Relaxed point defects in La3InO6 (R-3)

Each is one defect in a periodic cell, named by the atoms that it adds and removes. Nearby atoms may have rearranged, and its site needn't be the most stable one. Unless it was free, the lattice is the bulk crystal's, which may come from another functional.

One O vacancy (In6La18O35, charge +2), loosely relaxed in r2SCAN:
59
Lattice="5.0589 -8.7624 0 -5.0589 -8.7624 0 0 0 -11.4394" pbc="T T T"
O -1.192 -13.189 -10.714
O 1.933 -11.984 -10.573
O -0.713 -9.856 -10.631
O 3.338 -8.533 -10.11
O -3.958 -7.397 -10.125
O 0.67 -1.64 -10.125
La 0.943 -8.19 -9.949
La -2.461 -5.501 -9.94
La 1.537 -3.858 -9.949
La -0.932 -15.114 -9.455
In 0.012 -11.664 -9.527
La 3.529 -10.747 -9.093
La -2.552 -9.124 -9.125
O -1.049 -7.231 -8.932
O 1.827 -6.1 -8.897
O -0.637 -4.225 -8.946
O -1.914 -11.416 -8.47
O 0.627 -13.607 -8.416
O 1.232 -10.153 -8.403
In 0.032 -5.844 -7.622
O 3.895 -10.26 -6.776
O -3.167 -9.06 -6.811
O -1.732 -5.586 -6.292
O 1.073 -4.458 -6.263
La -2.452 -11.35 -6.186
O 0.664 -7.446 -6.238
La 1.005 -13.917 -6.131
La 1.566 -9.681 -6.135
In 0.087 -0.178 -5.558
La -1.562 -7.825 -5.327
La -0.914 -3.534 -5.256
O -1.069 -13.116 -5.196
O 1.746 -11.93 -5.18
O -0.647 -10.072 -5.191
La 2.384 -6.123 -5.172
O -3.977 -7.186 -4.764
O 3.225 -8.341 -4.716
O 0.79 -1.906 -4.559
In 0.001 -11.659 -3.828
O -1.265 -7.368 -3.035
O 1.865 -6.1 -2.997
O -0.758 -4.033 -2.97
O 0.664 -13.299 -2.533
O -1.732 -11.429 -2.513
O 1.098 -10.276 -2.519
La 2.555 -8.4 -2.302
La -3.533 -6.771 -2.343
La 0.932 -2.371 -2.255
In -0.052 -5.849 -1.872
La -1.566 -13.629 -1.557
La 2.467 -12.041 -1.462
La -0.949 -9.337 -1.498
O 3.951 -10.127 -1.355
O -3.341 -8.992 -1.368
O -0.688 -15.86 -1.254
O 0.729 -7.665 -0.822
O -1.984 -5.589 -0.804
O 1.202 -4.33 -0.789
In 0.015 -0.035 -0.018

One O vacancy (In6La18O35, charge +1, atomic moments summing to 0.4 μB), relaxed in r2SCAN:
59
Lattice="5.0589 -8.7624 0 -5.0589 -8.7624 0 0 0 -11.4394" pbc="T T T"
O -1.193 -13.232 -10.659
O 1.932 -11.973 -10.597
O -0.72 -9.869 -10.635
O 3.333 -8.511 -10.117
O -3.972 -7.38 -10.121
O 0.664 -1.624 -10.107
La 0.942 -8.183 -9.953
La 1.546 -3.853 -9.959
La -2.476 -5.49 -9.94
In 0.007 -11.675 -9.523
La -0.931 -15.142 -9.297
La 3.511 -10.741 -9.111
La -2.55 -9.122 -9.126
O -1.055 -7.221 -8.96
O -0.636 -4.219 -8.962
O 1.793 -6.089 -8.927
O -1.924 -11.419 -8.455
O 0.676 -13.558 -8.414
O 1.214 -10.143 -8.424
In 0.023 -5.841 -7.628
O 3.836 -10.343 -6.804
O -3.076 -9.061 -6.821
O 0.664 -7.452 -6.268
O -1.734 -5.59 -6.311
O 1.079 -4.468 -6.261
La -2.47 -11.336 -6.16
La 0.994 -13.96 -6.118
La 1.559 -9.696 -6.136
In 0.027 -0.053 -5.717
La -1.555 -7.825 -5.31
La -0.924 -3.513 -5.286
O -1.073 -13.114 -5.177
O 1.734 -11.946 -5.158
O -0.647 -10.078 -5.161
La 2.413 -6.167 -5.205
O -3.886 -7.173 -4.685
O 3.128 -8.421 -4.649
O 0.74 -1.812 -4.626
In -0.002 -11.681 -3.817
O -1.23 -7.377 -3.011
O 1.894 -6.101 -2.999
O -0.742 -4.023 -2.987
O 0.656 -13.303 -2.495
O -1.744 -11.441 -2.509
O 1.086 -10.297 -2.491
La 2.56 -8.411 -2.307
La -3.515 -6.777 -2.334
La 0.932 -2.338 -2.324
In -0.029 -5.839 -1.883
La -1.562 -13.651 -1.516
La 2.483 -12.039 -1.474
La -0.942 -9.347 -1.496
O -3.328 -9.002 -1.351
O -0.671 -15.884 -1.305
O 3.969 -10.14 -1.342
O 0.729 -7.658 -0.816
O -1.957 -5.573 -0.801
O 1.206 -4.303 -0.806
In -5.046 -8.781 -0.014

One La vacancy (In6La17O36, charge -3), loosely relaxed in r2SCAN:
59
Lattice="5.0589 -8.7624 0 -5.0589 -8.7624 0 0 0 -11.4394" pbc="T T T"
In 5.052 -8.755 -11.429
O -1.179 -12.781 -10.86
O 1.956 -11.921 -10.705
O -0.694 -9.73 -10.562
O 3.176 -8.807 -10.465
O -3.756 -7.466 -10.376
O 0.672 -1.665 -10.102
La 1.073 -8.052 -9.922
La -2.639 -5.489 -9.935
La 1.669 -3.926 -9.902
In 0.028 -11.6 -9.537
La 3.497 -10.759 -9.144
La -2.572 -9.077 -9.121
O 1.576 -6.018 -8.965
O -0.72 -4.203 -8.97
O -1.186 -7.186 -8.885
O 0.94 -13.171 -8.369
O -1.912 -11.363 -8.382
O 1.237 -10.038 -8.435
In -0.066 -5.82 -7.633
O 3.842 -10.317 -6.789
O -3.128 -9.035 -6.776
O -0.738 -15.749 -6.554
La 0.84 -14.068 -6.289
O 0.634 -7.471 -6.278
O -1.773 -5.612 -6.253
O 1.043 -4.442 -6.287
La -2.513 -11.323 -6.135
La 1.557 -9.711 -6.143
In 5.043 -8.771 -5.658
La -1.572 -7.823 -5.279
La 2.493 -6.232 -5.337
La -0.984 -3.52 -5.314
O -1.091 -13.059 -5.178
O -0.658 -10.071 -5.157
O 1.713 -11.943 -5.142
O 3.047 -8.565 -4.55
O 0.709 -1.833 -4.621
O -3.794 -7.285 -4.521
In 0.005 -11.71 -3.826
O -1.184 -7.425 -2.971
O 1.937 -6.131 -3.014
O -0.716 -4.079 -3.043
O 0.674 -13.321 -2.478
O -1.726 -11.462 -2.532
O 1.054 -10.326 -2.448
La 2.556 -8.418 -2.253
La -3.474 -6.811 -2.259
La 0.956 -2.384 -2.33
In 0.013 -5.857 -1.896
La 2.519 -12.049 -1.497
O 4.04 -10.183 -1.469
O -0.639 -15.921 -1.409
La -1.525 -13.668 -1.45
La -0.931 -9.389 -1.41
O -3.315 -9.086 -1.396
O 0.71 -7.646 -0.809
O -1.914 -5.536 -0.815
O 1.211 -4.344 -0.799

One La vacancy (In6La17O36, charge -2, atomic moments summing to 0.9 μB), loosely relaxed in r2SCAN:
59
Lattice="5.0589 -8.7624 0 -5.0589 -8.7624 0 0 0 -11.4394" pbc="T T T"
O -1.167 -12.801 -10.851
O 1.967 -11.925 -10.695
O -0.693 -9.736 -10.568
O 3.195 -8.79 -10.429
O -3.768 -7.467 -10.368
O 0.673 -1.662 -10.103
La -2.653 -5.505 -9.952
La 1.043 -8.082 -9.94
La 1.694 -3.863 -9.928
In 0.035 -11.595 -9.539
La 3.5 -10.756 -9.16
La -2.573 -9.068 -9.118
O -0.684 -4.215 -8.971
O -1.162 -7.175 -8.895
O 1.57 -5.998 -8.941
O 0.942 -13.169 -8.364
O -1.9 -11.352 -8.388
O 1.247 -10.038 -8.44
In -0.081 -5.828 -7.596
O 3.838 -10.328 -6.803
O -3.13 -9.04 -6.775
O -0.714 -15.761 -6.577
La 0.864 -14.026 -6.277
O 0.63 -7.465 -6.264
O 1.039 -4.453 -6.275
O -1.778 -5.611 -6.238
La -2.505 -11.33 -6.138
La 1.55 -9.715 -6.14
In -0.01 -0.05 -5.669
La -1.583 -7.839 -5.274
La 2.477 -6.214 -5.303
La -0.983 -3.519 -5.289
O -1.09 -13.069 -5.177
O -0.66 -10.073 -5.158
O 1.715 -11.94 -5.141
O 3.062 -8.547 -4.579
O -3.846 -7.271 -4.556
O 0.714 -1.845 -4.618
In 0.001 -11.709 -3.823
O -1.201 -7.42 -2.977
O 1.927 -6.132 -3.014
O -0.717 -4.077 -3.027
O 0.674 -13.325 -2.486
O -1.727 -11.467 -2.527
O 1.055 -10.323 -2.458
La 2.551 -8.424 -2.27
La -3.482 -6.803 -2.26
La 0.959 -2.385 -2.32
In 0.007 -5.858 -1.889
La -1.521 -13.678 -1.463
La 2.512 -12.047 -1.499
O 4.033 -10.175 -1.458
O -0.646 -15.931 -1.416
La -0.94 -9.388 -1.423
O -3.319 -9.079 -1.404
O 0.714 -7.652 -0.811
O -1.923 -5.544 -0.814
O 1.221 -4.348 -0.792
In -5.056 -8.756 0

One interstitial O atom (In6La18O37, charge -2), loosely relaxed in r2SCAN:
61
Lattice="5.0589 -8.7624 0 -5.0589 -8.7624 0 0 0 -11.4394" pbc="T T T"
O -1.177 -13.227 -10.634
O 1.933 -11.93 -10.629
O -0.747 -9.89 -10.629
O 3.219 -8.535 -10.389
O -3.94 -7.285 -10.382
O 0.723 -1.708 -10.39
La 0.886 -8.214 -9.944
La -2.495 -5.417 -9.942
La 1.618 -3.887 -9.94
In 0.002 -11.683 -9.524
La -0.876 -15.423 -9.044
La 3.677 -10.574 -9.046
La -2.796 -9.059 -9.047
O -1.139 -7.206 -8.952
O 1.751 -6.148 -8.953
O -0.605 -4.175 -8.958
O 0.713 -13.538 -8.427
O -1.959 -11.373 -8.424
O 1.254 -10.139 -8.424
O -5.056 -8.763 -8.217
In 0.003 -5.842 -7.647
O -0.817 -15.49 -6.675
O 3.712 -10.492 -6.675
O -2.886 -9.066 -6.674
O 0.662 -7.469 -6.305
O -1.739 -5.597 -6.313
O 1.082 -4.457 -6.305
La 0.921 -13.985 -6.108
La -2.458 -11.323 -6.108
La 1.542 -9.736 -6.105
In -5.057 -8.763 -5.97
La -1.522 -7.805 -5.274
La 2.466 -6.178 -5.275
La -0.938 -3.542 -5.27
O -1.09 -13.038 -5.059
O -0.626 -10.059 -5.058
O 1.726 -11.95 -5.049
O 3.105 -8.49 -4.668
O -3.843 -7.201 -4.666
O 0.747 -1.835 -4.664
In 0.002 -11.683 -3.746
O -1.198 -7.36 -2.973
O 1.916 -6.119 -2.974
O -0.713 -4.043 -2.969
O 0.671 -13.292 -2.415
O -1.732 -11.458 -2.426
O 1.061 -10.299 -2.414
La 2.537 -8.403 -2.353
La -3.488 -6.758 -2.348
La 0.95 -2.356 -2.348
In 0.002 -5.842 -1.859
O -0.657 -15.917 -1.486
O 3.991 -10.132 -1.485
O -3.334 -8.996 -1.477
La -1.542 -13.687 -1.448
La 2.514 -12.019 -1.444
La -0.965 -9.346 -1.442
O 0.686 -7.662 -0.795
O -1.916 -5.528 -0.791
O 1.236 -4.339 -0.792
In 0 0.001 -0.121

One interstitial O atom (In6La18O37, charge -1, atomic moments summing to 0.9 μB), relaxed in r2SCAN:
61
Lattice="5.0589 -8.7624 0 -5.0589 -8.7624 0 0 0 -11.4394" pbc="T T T"
O -1.189 -13.234 -10.623
O 1.936 -11.942 -10.624
O -0.749 -9.878 -10.619
O 3.227 -8.523 -10.375
O 0.709 -1.705 -10.372
O -3.945 -7.309 -10.346
La 0.902 -8.201 -9.943
La -2.498 -5.444 -9.941
La 1.597 -3.881 -9.943
In 0 -11.684 -9.527
La -0.902 -15.333 -9.07
La 3.608 -10.641 -9.085
La -2.706 -9.082 -9.073
O -1.125 -7.219 -8.938
O 1.755 -6.128 -8.935
O -0.628 -4.185 -8.948
O 0.705 -13.534 -8.426
O -1.955 -11.37 -8.422
O 1.254 -10.149 -8.425
O -0.007 -0.013 -8.425
In 0.002 -5.84 -7.63
O -0.765 -15.638 -6.704
O 3.826 -10.358 -6.714
O -3.038 -9.039 -6.703
O 0.662 -7.465 -6.289
O -1.735 -5.592 -6.294
O 1.083 -4.458 -6.286
La 0.933 -14.008 -6.119
La -2.482 -11.32 -6.112
La 1.56 -9.708 -6.118
In -5.053 -8.758 -5.718
La -1.536 -7.809 -5.277
La 2.481 -6.19 -5.272
La -0.93 -3.52 -5.271
O -1.078 -13.05 -5.112
O 1.737 -11.931 -5.106
O -0.636 -10.058 -5.113
O 3.102 -8.489 -4.61
O -3.839 -7.201 -4.615
O 0.745 -1.832 -4.608
In 0.004 -11.68 -3.78
O -1.192 -7.37 -2.987
O 1.923 -6.111 -2.983
O -0.723 -4.045 -2.984
O 0.677 -13.29 -2.452
O -1.731 -11.463 -2.458
O 1.058 -10.297 -2.443
La 2.532 -8.396 -2.309
La -3.477 -6.758 -2.317
La 0.949 -2.367 -2.308
In 0.001 -5.842 -1.875
O -0.65 -15.904 -1.46
La -1.532 -13.679 -1.466
La 2.5 -12.014 -1.466
O 3.983 -10.14 -1.46
La -0.962 -9.359 -1.463
O -3.324 -9.002 -1.45
O 0.675 -7.659 -0.789
O -1.915 -5.525 -0.788
O 1.237 -4.347 -0.789
In 0 0.001 -0.114

One interstitial La atom (In6La19O36, charge +3), loosely relaxed in r2SCAN:
61
Lattice="5.0589 -8.7624 0 -5.0589 -8.7624 0 0 0 -11.4394" pbc="T T T"
In 5.057 -8.762 -11.422
O -1.285 -13.084 -10.769
O 1.854 -12.097 -10.769
O -0.559 -9.88 -10.774
La 1.044 -8.102 -10.022
La -2.484 -5.616 -10.024
La 1.432 -3.809 -10.023
O 3.4 -8.491 -9.937
O -3.996 -7.461 -9.932
O 0.591 -1.574 -9.938
In 0.001 -11.688 -9.63
La 3.232 -10.99 -9.353
La -2.21 -9.236 -9.368
La -1.022 -14.831 -9.349
O -0.996 -7.273 -9.039
O 1.734 -5.986 -9.026
O -0.746 -4.268 -9.029
O 0.723 -13.469 -8.521
O -1.909 -11.423 -8.527
O 1.18 -10.168 -8.521
La -5.047 -8.764 -8.081
In -0.003 -5.843 -7.663
O -3.125 -9.032 -6.856
O -0.725 -15.736 -6.838
O 3.869 -10.286 -6.843
O -1.749 -5.614 -6.354
O 0.672 -7.467 -6.35
O 1.072 -4.445 -6.347
La 0.934 -13.998 -6.188
La -2.474 -11.33 -6.193
La 1.538 -9.715 -6.184
La -1.528 -7.812 -5.335
La 2.464 -6.178 -5.332
La -0.94 -3.539 -5.333
O -1.088 -13.062 -5.226
O 1.741 -11.937 -5.214
O -0.649 -10.057 -5.222
In 5.048 -8.759 -5.115
O 3.079 -8.489 -4.555
O -3.838 -7.197 -4.556
O 0.748 -1.836 -4.559
In 0 -11.686 -3.887
O -1.212 -7.375 -3.046
O 1.931 -6.12 -3.045
O -0.719 -4.025 -3.045
O 0.651 -13.332 -2.566
O -1.758 -11.424 -2.576
O 1.104 -10.297 -2.569
La 2.543 -8.388 -2.265
La -3.484 -6.774 -2.264
La 0.935 -2.354 -2.268
In -0.002 -5.841 -1.958
La -1.573 -13.635 -1.626
La 2.48 -12.07 -1.626
La -0.903 -9.351 -1.628
O -0.66 -15.861 -1.204
O 3.945 -10.163 -1.205
O -3.277 -9.025 -1.183
O 0.749 -7.635 -0.844
O -1.931 -5.594 -0.846
O 1.179 -4.293 -0.846

One interstitial La atom (In6La19O36, charge +2, atomic moments summing to 0.7 μB), loosely relaxed in r2SCAN:
61
Lattice="5.0589 -8.7624 0 -5.0589 -8.7624 0 0 0 -11.4394" pbc="T T T"
In 0.001 0 -11.272
O -1.299 -13.057 -10.828
O 1.84 -12.119 -10.827
O -0.538 -9.877 -10.829
La 1.047 -8.123 -10.016
La -2.505 -5.612 -10.016
La 1.449 -3.792 -10.016
O 3.432 -8.494 -9.754
In -0.001 -11.686 -9.698
O -4.016 -7.492 -9.737
O 0.578 -1.542 -9.75
La -1.005 -14.867 -9.373
La 3.256 -10.957 -9.37
La -2.252 -9.229 -9.377
O -0.974 -7.257 -9.108
O 1.71 -5.975 -9.103
O -0.743 -4.294 -9.103
O 0.767 -13.42 -8.569
O -1.89 -11.483 -8.567
O 1.116 -10.153 -8.566
In -0.001 -5.842 -7.725
La -5.054 -8.761 -7.601
O -0.842 -15.459 -7.047
O 3.69 -10.524 -7.047
O -2.845 -9.068 -7.048
O 0.669 -7.47 -6.41
O -1.749 -5.607 -6.417
O 1.077 -4.449 -6.408
La 0.916 -13.945 -6.262
La -2.421 -11.346 -6.26
La 1.505 -9.756 -6.258
La -1.522 -7.808 -5.403
La 2.464 -6.177 -5.401
La -0.94 -3.544 -5.401
O -1.085 -13.057 -5.197
O 1.736 -11.936 -5.189
O -0.646 -10.058 -5.195
O 3.044 -8.505 -4.729
O -3.829 -7.149 -4.731
O 0.782 -1.873 -4.731
In -0.001 -0.001 -4.27
In 0 -11.684 -3.874
O -1.249 -7.369 -3.062
O 1.946 -6.157 -3.063
O -0.697 -3.998 -3.061
O 0.65 -13.351 -2.557
O -1.772 -11.413 -2.565
O 1.12 -10.286 -2.557
La 2.542 -8.392 -2.259
La -3.48 -6.768 -2.257
La 0.938 -2.362 -2.259
In -0.001 -5.843 -1.99
La -1.573 -13.642 -1.62
La 2.483 -12.071 -1.619
La -0.911 -9.347 -1.618
O -0.667 -15.847 -1.072
O 3.94 -10.178 -1.078
O -3.267 -9.023 -1.063
O 0.776 -7.633 -0.88
O -1.938 -5.62 -0.878
O 1.161 -4.275 -0.878

One interstitial In atom (In7La18O36, charge +3), loosely relaxed in r2SCAN:
61
Lattice="5.0589 -8.7624 0 -5.0589 -8.7624 0 0 0 -11.4394" pbc="T T T"
In 0.001 0 -11.35
O -1.299 -13.082 -10.759
O 1.856 -12.109 -10.762
O -0.56 -9.863 -10.757
La 1.057 -8.111 -10.016
La -2.498 -5.62 -10.013
La 1.434 -3.791 -10.018
O 3.467 -8.502 -9.764
O -4.034 -7.513 -9.758
O 0.57 -1.508 -9.76
In -0.002 -11.686 -9.642
La -1.024 -14.845 -9.267
La 3.244 -10.992 -9.275
La -2.22 -9.219 -9.266
O -0.965 -7.263 -9.039
O 1.717 -5.963 -9.03
O -0.752 -4.293 -9.03
O 0.742 -13.45 -8.506
O -1.906 -11.45 -8.508
O 1.156 -10.159 -8.506
In 5.058 -8.762 -8.182
In 0.001 -5.842 -7.653
O -0.661 -15.862 -6.969
O 3.943 -10.168 -6.976
O -3.289 -9.026 -6.972
O 0.665 -7.46 -6.325
O -1.737 -5.613 -6.332
O 1.069 -4.458 -6.323
La 0.96 -14.015 -6.201
La -2.5 -11.345 -6.202
La 1.538 -9.686 -6.197
In -5.057 -8.762 -5.36
O -1.077 -13.082 -5.264
O 1.752 -11.917 -5.255
O -0.672 -10.056 -5.262
La -1.54 -7.816 -5.322
La 2.477 -6.192 -5.318
La -0.934 -3.529 -5.318
O 3.111 -8.486 -4.598
O -3.842 -7.215 -4.595
O 0.73 -1.828 -4.6
In 0 -11.685 -3.91
O 1.94 -6.131 -3.05
O -1.223 -7.381 -3.049
O -0.719 -4.02 -3.049
O 0.647 -13.332 -2.577
O -1.755 -11.419 -2.587
O 1.106 -10.301 -2.579
La 2.567 -8.409 -2.295
La -3.512 -6.787 -2.291
La 0.935 -2.33 -2.297
In -0.001 -5.846 -1.959
La -1.574 -13.633 -1.599
La 2.478 -12.074 -1.596
La -0.901 -9.353 -1.594
O -0.661 -15.871 -1.15
O 3.953 -10.159 -1.151
O -3.292 -9.022 -1.142
O 1.169 -4.272 -0.852
O 0.775 -7.644 -0.849
O -1.947 -5.617 -0.849

One interstitial In atom (In7La18O36, charge +1), loosely relaxed in r2SCAN:
61
Lattice="5.0589 -8.7624 0 -5.0589 -8.7624 0 0 0 -11.4394" pbc="T T T"
In 0 0 -11.278
O -1.293 -13.076 -10.797
O 1.841 -12.114 -10.806
O -0.55 -9.878 -10.804
La 1.066 -8.123 -10.02
La -2.515 -5.627 -10.023
La 1.444 -3.778 -10.02
In -0.003 -11.689 -9.686
O 3.47 -8.503 -9.702
O -4.04 -7.522 -9.695
O 0.567 -1.506 -9.691
La 3.223 -10.998 -9.255
La -2.201 -9.234 -9.25
La -1.027 -14.83 -9.237
O -0.955 -7.24 -9.138
O 1.685 -5.966 -9.13
O -0.739 -4.32 -9.137
O 0.813 -13.398 -8.542
O -1.89 -11.536 -8.54
O 1.07 -10.127 -8.543
In 0.006 -0.017 -8.006
In -0.003 -5.841 -7.721
O -0.947 -15.22 -6.997
O 3.542 -10.73 -7.016
O -2.596 -9.094 -7.013
O 0.684 -7.465 -6.41
O -1.754 -5.622 -6.413
O 1.065 -4.434 -6.409
La 0.897 -13.964 -6.218
La -2.431 -11.314 -6.22
La 1.533 -9.76 -6.221
In 5.056 -8.756 -5.376
La -1.493 -7.81 -5.371
La 2.448 -6.145 -5.365
La -0.959 -3.568 -5.37
O -1.107 -13.025 -5.117
O 1.725 -11.965 -5.107
O -0.611 -10.052 -5.118
O 3.102 -8.492 -4.627
O -3.846 -7.204 -4.625
O 0.739 -1.825 -4.626
In -0.001 -11.683 -3.823
O -1.229 -7.372 -3.023
O 1.937 -6.143 -3.019
O -0.704 -4.016 -3.023
O 0.639 -13.352 -2.5
O -1.768 -11.405 -2.507
O 1.126 -10.296 -2.502
La 2.585 -8.409 -2.31
La -3.515 -6.803 -2.31
La 0.93 -2.319 -2.311
In 0 -5.844 -1.952
La -1.591 -13.639 -1.588
La 2.489 -12.087 -1.594
La -0.9 -9.337 -1.591
O -0.66 -15.892 -1.135
O 3.972 -10.155 -1.131
O -3.307 -9.01 -1.121
O 0.801 -7.645 -0.864
O -1.96 -5.639 -0.867
O 1.157 -4.249 -0.862

One interstitial In atom (In7La18O36, charge +2, atomic moments summing to 0.8 μB), loosely relaxed in r2SCAN:
61
Lattice="5.0589 -8.7624 0 -5.0589 -8.7624 0 0 0 -11.4394" pbc="T T T"
In -5.057 -8.762 -11.282
O -1.302 -13.067 -10.789
O 1.849 -12.119 -10.787
O -0.542 -9.869 -10.79
La 1.063 -8.119 -10.016
La -2.508 -5.624 -10.012
La 1.44 -3.782 -10.014
In 0 -11.687 -9.672
O 3.469 -8.501 -9.709
O -4.039 -7.518 -9.697
O 0.57 -1.506 -9.702
La -1.018 -14.852 -9.283
La 3.249 -10.976 -9.286
La -2.229 -9.226 -9.287
O -0.959 -7.256 -9.087
O 1.704 -5.963 -9.079
O -0.748 -4.306 -9.081
O 0.77 -13.426 -8.533
O -1.894 -11.486 -8.533
O 1.119 -10.147 -8.532
In -5.054 -8.763 -7.989
In -0.001 -5.843 -7.69
O -0.808 -15.575 -7.024
O 3.771 -10.439 -7.027
O -2.961 -9.041 -7.029
O 0.668 -7.465 -6.368
O -1.746 -5.613 -6.375
O 1.07 -4.451 -6.366
La 0.926 -14.001 -6.234
La -2.476 -11.326 -6.234
La 1.546 -9.721 -6.23
La -1.531 -7.814 -5.36
La 2.47 -6.181 -5.358
La -0.943 -3.538 -5.356
In 5.055 -8.761 -5.26
O -1.089 -13.059 -5.225
O 1.737 -11.939 -5.215
O -0.647 -10.059 -5.224
O 3.085 -8.492 -4.586
O -3.839 -7.193 -4.584
O 0.747 -1.842 -4.587
In -0.001 -11.686 -3.887
O -1.225 -7.383 -3.046
O 1.943 -6.132 -3.046
O -0.72 -4.015 -3.043
O 0.639 -13.342 -2.552
O -1.761 -11.41 -2.562
O 1.117 -10.302 -2.556
La 2.569 -8.402 -2.281
La -3.503 -6.793 -2.278
La 0.929 -2.332 -2.282
In -0.001 -5.844 -1.965
La -1.583 -13.628 -1.596
La 2.475 -12.084 -1.594
La -0.892 -9.349 -1.595
O -0.658 -15.875 -1.114
O 3.957 -10.156 -1.114
O -3.294 -9.021 -1.103
O 0.786 -7.638 -0.857
O -1.949 -5.629 -0.855
O 1.159 -4.263 -0.855

O in place of one La atom (In6La17O37, charge +1), loosely relaxed in r2SCAN:
60
Lattice="5.0589 -8.7624 0 -5.0589 -8.7624 0 0 0 -11.4394" pbc="T T T"
In 5.009 -8.757 -11.436
O -1.158 -12.782 -10.863
O -0.701 -9.634 -10.593
O 1.879 -12.049 -10.519
O -3.749 -7.474 -10.444
O 3.233 -8.795 -10.315
O 0.703 -1.677 -10.103
La 1.071 -8.053 -9.955
La -2.588 -5.558 -9.99
La 1.695 -3.933 -9.897
In -0.044 -11.464 -9.667
La 3.562 -10.78 -9.102
La -2.567 -9.091 -9.11
O -0.729 -4.254 -8.983
O -1.147 -7.189 -8.879
O 1.609 -6.038 -8.865
O -0.549 -14.929 -8.389
O -1.859 -11.349 -8.408
O 1.23 -10.17 -8.428
O 0.386 -13.889 -8.308
In -0.09 -5.811 -7.595
O -0.692 -15.522 -7.155
O 3.889 -10.302 -6.779
O -3.159 -9.042 -6.759
O 1.029 -4.423 -6.281
La 1.554 -9.678 -6.188
O 0.609 -7.443 -6.235
O -1.789 -5.568 -6.225
La -2.472 -11.33 -6.133
La 0.982 -13.997 -5.817
In 0.071 -0.16 -5.593
La -1.543 -7.843 -5.259
La 2.402 -6.14 -5.311
O -0.639 -10.053 -5.161
La -0.92 -3.49 -5.223
O -1.089 -13.066 -5.129
O 1.74 -11.87 -5.137
O 3.204 -8.368 -4.769
O -3.94 -7.243 -4.621
O 0.777 -1.885 -4.54
In -0.002 -11.622 -3.776
O 1.897 -6.104 -3.08
O -1.238 -7.391 -2.976
O -0.749 -4.045 -2.945
O 0.729 -13.335 -2.583
O -1.698 -11.432 -2.475
O 1.098 -10.295 -2.446
La 2.58 -8.402 -2.361
La -3.49 -6.813 -2.223
La 0.973 -2.398 -2.221
In 0.009 -5.847 -1.875
La -1.51 -13.666 -1.486
O -0.675 -15.932 -1.42
La 2.493 -12.031 -1.442
O 3.987 -10.171 -1.431
La -0.919 -9.332 -1.446
O -3.332 -9.065 -1.363
O 0.783 -7.628 -0.845
O -1.934 -5.55 -0.775
O 1.256 -4.394 -0.76

O in place of one La atom (In6La17O37, charge -1), loosely relaxed in r2SCAN:
60
Lattice="5.0589 -8.7624 0 -5.0589 -8.7624 0 0 0 -11.4394" pbc="T T T"
O -1.184 -12.818 -10.86
O 1.855 -12.054 -10.554
O -0.711 -9.692 -10.583
O -3.737 -7.502 -10.472
O 3.17 -8.848 -10.441
O 0.673 -1.704 -10.131
La 1.066 -8.076 -9.948
La -2.632 -5.579 -9.942
La 1.673 -3.973 -9.88
In -0.052 -11.546 -9.617
La 3.54 -10.788 -9.141
La -2.596 -9.099 -9.133
O 1.525 -6.068 -8.958
O -0.781 -4.234 -8.94
O -1.214 -7.221 -8.848
O -1.884 -11.363 -8.41
O 1.216 -10.197 -8.403
O -0.645 -14.713 -8.196
O 0.518 -13.746 -8.232
In -0.1 -5.826 -7.628
O -0.627 -15.507 -6.934
O 3.895 -10.262 -6.801
O -3.13 -9.044 -6.758
O 1.059 -4.417 -6.308
La -2.447 -11.322 -6.154
La 1.579 -9.671 -6.174
O 0.638 -7.445 -6.245
O -1.754 -5.573 -6.18
La 0.983 -13.99 -5.847
In -4.987 -8.852 -5.649
La -1.538 -7.832 -5.27
La 2.45 -6.133 -5.342
La -0.906 -3.477 -5.27
O -0.619 -10.042 -5.153
O -1.082 -13.033 -5.091
O 1.766 -11.847 -5.112
O 3.211 -8.374 -4.736
O -3.899 -7.242 -4.597
O 0.782 -1.866 -4.596
In 0.016 -11.622 -3.77
O 1.907 -6.108 -3.078
O -1.219 -7.403 -2.982
O -0.742 -4.064 -2.998
O 0.735 -13.327 -2.554
O -1.692 -11.437 -2.476
O 1.091 -10.296 -2.423
La 2.575 -8.393 -2.336
La 0.971 -2.404 -2.28
La -3.477 -6.83 -2.21
In 0.01 -5.851 -1.891
La -1.516 -13.67 -1.481
O 4.008 -10.18 -1.494
O -0.665 -15.927 -1.431
La 2.517 -12.044 -1.443
La -0.939 -9.345 -1.419
O -3.333 -9.092 -1.438
O 0.757 -7.637 -0.843
O -1.922 -5.547 -0.778
O 1.242 -4.381 -0.783
In 5.017 -8.78 -0.009

O in place of one La atom (In6La17O37, charge -3), loosely relaxed in r2SCAN:
60
Lattice="5.0589 -8.7624 0 -5.0589 -8.7624 0 0 0 -11.4394" pbc="T T T"
O -1.199 -12.738 -10.862
O 1.892 -11.939 -10.725
O -0.741 -9.669 -10.566
O 3.176 -8.8 -10.473
O -3.669 -7.497 -10.541
O 0.652 -1.651 -10.076
La -2.597 -5.491 -9.965
La 1.066 -8.031 -9.922
La 1.65 -3.907 -9.875
In -0.026 -11.488 -9.619
La 3.469 -10.77 -9.157
La -2.607 -9.044 -9.097
O -0.723 -4.199 -8.96
O -1.185 -7.178 -8.895
O 1.565 -6.008 -8.949
O 0.584 -14.183 -8.477
O 1.23 -10.007 -8.467
O -1.919 -11.328 -8.397
O 1.05 -12.77 -8.18
In -0.088 -5.834 -7.62
O 3.801 -10.352 -6.8
O -3.159 -9.047 -6.756
O -0.802 -15.825 -6.459
O 0.598 -7.506 -6.273
O 1.027 -4.465 -6.288
La -2.526 -11.353 -6.151
O -1.788 -5.651 -6.226
La 0.82 -14.169 -6.143
La 1.519 -9.753 -6.148
In 5.009 -8.831 -5.624
La 2.436 -6.272 -5.306
La -1.018 -3.55 -5.323
O -1.131 -13.095 -5.155
La -1.592 -7.863 -5.249
O 1.7 -11.959 -5.078
O -0.689 -10.106 -5.15
O 0.688 -1.876 -4.635
O 2.988 -8.642 -4.528
O -3.813 -7.304 -4.49
In -0.029 -11.736 -3.809
O -0.729 -4.116 -3.054
O -1.199 -7.459 -2.952
O 1.919 -6.15 -2.989
O 0.651 -13.366 -2.476
O -1.746 -11.503 -2.518
O 1.012 -10.351 -2.417
La 0.943 -2.438 -2.345
La 2.531 -8.449 -2.245
La -3.487 -6.85 -2.21
In 0.001 -5.879 -1.892
La 2.494 -12.068 -1.53
O 4.019 -10.226 -1.47
O -3.35 -9.15 -1.461
O -0.669 -15.949 -1.409
La -1.536 -13.698 -1.439
La -0.967 -9.409 -1.413
O 0.695 -7.659 -0.805
O -1.912 -5.536 -0.829
O 1.199 -4.376 -0.766
In -0.016 -0.031 -0.011
